Relaxed surfaces of Hf3SnO7 (Pca21)

Miller indices refer to the conventional cell with roughly a = 5.3 Å, b = 20.4 Å, c = 5.1 Å. A slab's termination, or an adsorbate's site, needn't be the most stable one. Unless it was free, the lattice is the bulk crystal's, which may come from another functional.

A (010) slab (12 Hf, 28 O and 4 Sn atoms), relaxed in r2SCAN:
44
Lattice="5.1077 0 0 0 5.2553 0 0 0 32.4103" pbc="T T F"
Sn 1.247 0.12 7.493
Sn 3.801 2.508 7.493
O 0.004 3.824 8.508
O 2.558 4.059 8.508
O 5.096 1.264 8.856
O 2.542 1.364 8.856
Hf 1.287 2.783 9.859
Hf 3.841 5.1 9.859
O 3.114 3.327 10.844
O 0.561 4.556 10.844
O 3.106 0.705 11.541
O 0.552 1.923 11.541
Hf 1.276 0.171 12.532
Hf 3.829 2.457 12.532
O 5.104 3.842 13.506
O 2.55 4.041 13.506
O 5.102 1.214 13.893
O 2.548 1.414 13.893
Hf 1.276 2.8 14.867
Hf 3.829 5.083 14.867
O 3.105 3.332 15.86
O 0.552 4.552 15.86
O 3.105 0.704 16.55
O 0.552 1.924 16.55
Hf 1.276 0.172 17.544
Hf 3.829 2.456 17.544
O 5.102 3.842 18.517
O 2.548 4.041 18.517
O 5.104 1.214 18.905
O 2.55 1.413 18.905
Hf 1.276 2.798 19.878
Hf 3.829 5.085 19.878
O 3.106 3.332 20.869
O 0.552 4.551 20.869
O 3.114 0.7 21.567
O 0.561 1.928 21.567
Hf 1.287 0.156 22.551
Hf 3.841 2.472 22.551
O 5.096 3.892 23.554
O 2.542 3.991 23.554
O 0.004 1.196 23.903
O 2.558 1.431 23.903
Sn 1.247 2.748 24.917
Sn 3.801 5.135 24.917
